Relaxed crystal structures

GeSi (P-6m2), relaxed in r2SCAN+rVV10:
{"group": "P-6m2", "cell": {"a": 3.899, "c": 12.902}, "sites": [["Ge", "2h", "1/3", "2/3", 0.0948], ["Ge", "2i", "2/3", "1/3", 0.1618], ["Si", "2i", "2/3", "1/3", 0.3485], ["Si", "2h", "1/3", "2/3", 0.408]]}

Ge3Si5 (P-3m1), relaxed in r2SCAN+rVV10:
{"group": "P-3m1", "cell": {"a": 3.881, "c": 25.692}, "sites": [["Ge", "2d", "1/3", "2/3", 0.0168], ["Ge", "2d", "1/3", "2/3", 0.112], ["Ge", "2d", "2/3", "1/3", 0.146], ["Si", "2d", "2/3", "1/3", 0.2397], ["Si", "2d", "1/3", "2/3", 0.2697], ["Si", "2d", "1/3", "2/3", 0.3621], ["Si", "2d", "2/3", "1/3", 0.3925], ["Si", "2d", "2/3", "1/3", 0.4848]]}

Ge3Si5 (Pmma), relaxed in r2SCAN+rVV10:
{"group": "Pmma", "cell": {"a": 3.897, "b": 3.898, "c": 22.065}, "sites": [["Ge", "2e", 0.25, 0, 0.0326], ["Ge", "2f", 0.25, 0.5, 0.0977], ["Ge", "2f", 0.75, 0.5, 0.1632], ["Si", "2e", 0.75, 0, 0.226], ["Si", "2e", 0.25, 0, 0.2867], ["Si", "2f", 0.25, 0.5, 0.3477], ["Si", "2f", 0.75, 0.5, 0.4086], ["Si", "2e", 0.75, 0, 0.4695]]}

GeSi3 (P-3m1), relaxed in r2SCAN+rVV10:
{"group": "P-3m1", "cell": {"a": 3.862, "c": 38.348}, "sites": [["Ge", "2d", "1/3", "2/3", 0.0114], ["Ge", "2d", "1/3", "2/3", 0.0751], ["Ge", "2d", "2/3", "1/3", 0.0981], ["Si", "2d", "2/3", "1/3", 0.1607], ["Si", "2d", "1/3", "2/3", 0.181], ["Si", "2d", "1/3", "2/3", 0.2429], ["Si", "2d", "2/3", "1/3", 0.2634], ["Si", "2d", "2/3", "1/3", 0.3252], ["Si", "2d", "1/3", "2/3", 0.3457], ["Si", "2d", "1/3", "2/3", 0.4075], ["Si", "2d", "2/3", "1/3", 0.428], ["Si", "2d", "2/3", "1/3", 0.4898]]}

GeSi3 (R-3m), relaxed in r2SCAN+rVV10:
{"group": "R-3m", "cell": {"a": 3.879, "c": 37.979}, "sites": [["Ge", "6c", 0, 0, 0.0322], ["Si", "6c", 0, 0, 0.2798], ["Si", "6c", 0, 0, 0.218], ["Si", "6c", 0, 0, 0.469]]}

GeSi3 (Pmma), relaxed in r2SCAN+rVV10:
{"group": "Pmma", "cell": {"a": 3.88, "b": 3.878, "c": 21.954}, "sites": [["Ge", "2e", 0.25, 0, 0.0328], ["Ge", "2f", 0.25, 0.5, 0.0988], ["Si", "2f", 0.75, 0.5, 0.1621], ["Si", "2e", 0.75, 0, 0.2233], ["Si", "2e", 0.25, 0, 0.2848], ["Si", "2f", 0.25, 0.5, 0.3463], ["Si", "2f", 0.75, 0.5, 0.4078], ["Si", "2e", 0.75, 0, 0.4693]]}
